Relaxed surfaces of CoNiPtSi6 (Imm2)

Miller indices refer to the conventional cell with roughly a = 3.8 Å, b = 5.4 Å, c = 11.5 Å. A slab's termination, or an adsorbate's site, needn't be the most stable one. Unless it was free, the lattice is the bulk crystal's, which may come from another functional.

A (001) slab (3 Co, 3 Ni, 3 Pt and 18 Si atoms), relaxed in r2SCAN with the first 9 atoms held:
27
Lattice="3.8401 0 0 0 5.5662 0 0 0 29.5974" pbc="T T F"
Ni 1.92 2.783 12.882
Si 0 1.442 12.962
Si 0 4.124 12.962
Si 1.92 1.303 14.709
Si 1.92 4.263 14.709
Co 0 0 14.762
Si 0 1.255 16.683
Pt 1.92 2.783 16.715
Si 0 4.311 16.683
Ni 0 0 7.124
Si 1.92 1.484 7.106
Si 1.92 4.082 7.106
Si 0 1.466 8.886
Si 0 4.1 8.886
Co 1.92 2.783 9.047
Pt 0 0 10.945
Si 1.92 1.526 10.91
Si 1.92 4.04 10.91
Ni 0 0 18.674
Si 1.92 1.336 18.73
Si 1.92 4.231 18.73
Si 0 1.496 20.517
Co 1.92 2.783 20.463
Si 0 4.07 20.517
Pt 0 0 22.439
Si 1.92 1.589 22.481
Si 1.92 3.977 22.481

A (013) slab (4 Co, 4 Ni, 4 Pt and 24 Si atoms), relaxed in r2SCAN with the first 18 atoms held:
36
Lattice="3.8401 0 0 1.9201 10.1502 0 0 0 25.4541" pbc="T T F"
Si 1.92 10.102 10.275
Si 1.92 3.549 10.363
Si 3.84 6.801 10.486
Co 3.84 4.591 11.147
Pt 1.92 1.191 11.171
Ni 1.92 7.949 11.183
Si 1.92 5.693 11.845
Si 3.84 2.467 12.014
Si 3.84 9.007 12.012
Si 3.84 4.531 13.441
Si 1.92 8.128 13.528
Si 1.92 1.229 13.652
Ni 3.84 2.378 14.348
Pt 1.92 5.77 14.336
Co 3.84 9.17 14.312
Si 3.84 0.121 15.01
Si 1.92 3.435 15.177
Si 3.84 7.045 15.179
Si 1.92 5.489 7.248
Si 3.839 9.142 7.332
Si 3.84 2.224 7.391
Co 3.84 0.031 8.02
Ni 1.921 3.36 8.02
Pt 3.84 6.756 8.011
Si 1.921 1.137 8.682
Si 3.841 4.418 8.827
Si 1.921 8.045 8.823
Si 3.84 9.098 16.635
Si 3.84 2.562 16.699
Si 1.919 5.83 16.825
Co 1.919 3.626 17.443
Pt 3.84 0.206 17.493
Ni 3.84 6.952 17.503
Si 3.84 4.68 18.081
Si 1.921 1.532 18.21
Si 1.92 8.008 18.227

A (110) slab (4 Co, 4 Ni, 4 Pt and 24 Si atoms), relaxed in r2SCAN:
36
Lattice="6.6895 0 0 -3.2715 5.8349 0 0 0 25.3835" pbc="T T F"
Si -0.987 1.921 7.239
Si 2.254 3.995 7.226
Si -1.134 5.752 7.233
Pt 3.349 1.919 7.884
Ni 0.055 3.879 7.93
Co 3.4 5.834 7.952
Si -2.161 3.951 8.616
Si 1.228 5.738 8.74
Si 1.034 1.903 8.758
Si 6.642 0.046 10.222
Si 0.128 3.826 10.246
Si 3.259 1.806 10.322
Co 1.089 1.894 11.091
Pt 4.474 3.809 11.083
Ni 1.173 5.766 11.086
Si 2.219 0.025 11.843
Si 5.623 1.779 11.954
Si 2.138 3.783 11.97
Si 1.052 1.93 13.414
Si 1.233 5.705 13.43
Si 4.37 3.697 13.54
Ni 5.541 1.802 14.298
Co 2.187 3.768 14.293
Pt -1.099 5.714 14.301
Si 3.325 1.919 15.061
Si 0.032 3.662 15.138
Si 3.243 5.663 15.162
Si 5.592 1.768 16.643
Si 2.153 3.813 16.626
Si -1.197 5.598 16.768
Co 3.299 5.661 17.432
Pt 3.271 1.785 17.499
Ni -0.05 3.7 17.453
Si 1.148 5.566 18.145
Si 0.924 1.726 18.157
Si 4.425 3.821 18.15

A (015) slab (5 Co, 5 Ni, 5 Pt and 30 Si atoms), relaxed in r2SCAN with the first 17 atoms held:
45
Lattice="3.8401 0 0 1.9201 15.065 0 0 0 25.1544" pbc="T T F"
Si 3.84 11.874 10.803
Pt 3.84 7.331 11.091
Si 3.84 2.748 11.375
Si 1.92 8.755 11.646
Ni 1.92 4.018 11.815
Si 3.84 14.608 11.938
Si 3.84 5.226 12.403
Co 3.84 0.727 12.485
Si 1.92 11.073 12.608
Si 1.92 1.951 12.936
Pt 3.84 12.473 13.223
Si 3.84 7.89 13.508
Si 1.92 13.897 13.779
Ni 1.92 9.159 13.948
Si 1.92 4.685 14.07
Si 3.84 10.367 14.536
Co 3.84 5.868 14.618
Si 1.921 7.655 7.212
Ni 3.842 8.928 7.622
Si 3.842 4.417 7.818
Si 1.922 10.195 8.127
Co 1.922 5.609 8.268
Si 1.922 0.778 8.494
Si 3.842 6.851 8.643
Pt 3.842 2.198 8.979
Si 1.921 12.59 9.152
Si 1.922 3.65 9.466
Ni 3.841 13.878 9.649
Si 3.842 9.495 9.798
Si 3.84 0.051 10.235
Co 1.921 10.639 10.419
Si 1.921 5.948 10.48
Si 3.84 1.144 14.774
Si 1.92 7.055 15.095
Pt 1.92 2.57 15.377
Si 3.84 13.027 15.654
Si 3.839 3.986 15.957
Ni 1.919 14.275 16.063
Si 1.92 9.788 16.225
Si 1.919 0.399 16.54
Co 3.84 10.981 16.704
Si 3.84 6.178 16.913
Si 1.919 12.168 17.108
Pt 1.92 7.634 17.442
Si 3.84 9.098 17.881
